Relaxed point defects in SbScNa2Te4 (P2/m)

Each is one defect in a periodic cell, named by the atoms that it adds and removes. Nearby atoms may have rearranged, and its site needn't be the most stable one. Unless it was free, the lattice is the bulk crystal's, which may come from another functional.

One Sb vacancy (Na16Sb7Sc8Te32), relaxed in r2SCAN+rVV10:
63
Lattice="-5.028 8.591 -7.4243 -5.028 -8.591 -7.4243 -25.0634 0 -14.9004" pbc="T T T"
Te -27.543 0.005 -23.966
Sc -26.353 -2.162 -22.341
Sb -22.572 -0.005 -22.261
Sc -26.347 2.153 -22.265
Te -25.1 -4.286 -20.723
Te -28.818 6.511 -20.686
Te -28.749 -2.154 -20.617
Te -25.154 -0.02 -20.642
Te -28.748 2.099 -20.6
Te -25.126 4.27 -20.623
Te -28.647 -6.422 -20.489
Na -27.634 4.436 -18.744
Na -23.893 -6.422 -18.573
Na -27.535 -4.314 -18.612
Na -20.112 -4.276 -18.554
Na -20.093 -0.019 -18.558
Na -23.687 2.068 -18.611
Na -20.1 4.301 -18.566
Na -23.816 6.423 -18.598
Na -23.806 -2.11 -18.546
Te -18.889 -6.424 -16.563
Te -22.453 -0.001 -16.581
Te -15.089 0.041 -16.563
Te -18.882 2.154 -16.575
Te -18.89 6.496 -16.627
Te -22.519 -4.305 -16.515
Te -18.895 -2.163 -16.531
Te -22.559 4.261 -16.53
Sc -13.777 -2.182 -15.076
Sb -17.55 -4.3 -14.885
Sc -21.409 -2.089 -14.887
Sb -17.597 -0.032 -14.871
Sc -21.38 2.073 -14.917
Sc -14.022 2.285 -14.864
Sb -17.611 4.308 -14.915
Te -12.378 0.156 -13.651
Te -16.175 -6.445 -13.183
Te -12.637 -4.205 -13.243
Te -16.108 -2.096 -13.21
Te -20.13 -0.014 -13.204
Te -12.668 4.336 -13.158
Te -16.208 6.444 -13.201
Te -16.317 2.184 -13.133
Na -11.313 -6.399 -11.2
Na -11.205 -2.135 -11.207
Na -15.09 0.069 -11.181
Na -11.254 2.144 -11.218
Na -11.328 6.48 -11.158
Na -7.533 -0.08 -11.075
Te -9.939 -4.242 -9.179
Te -10.032 4.266 -9.154
Te -6.349 6.314 -9.221
Te -6.341 -2.206 -9.096
Te -10.014 0.019 -9.105
Te -6.353 2.116 -9.105
Te -6.346 -7.007 -8.402
Sc -8.748 -2.124 -7.47
Sb -5.05 0.002 -7.453
Sc -8.765 2.159 -7.478
Sb -5.019 4.447 -7.399
Sb -4.96 -4.429 -7.172
Te -7.588 0.028 -5.8
Na -2.491 0.011 -3.625
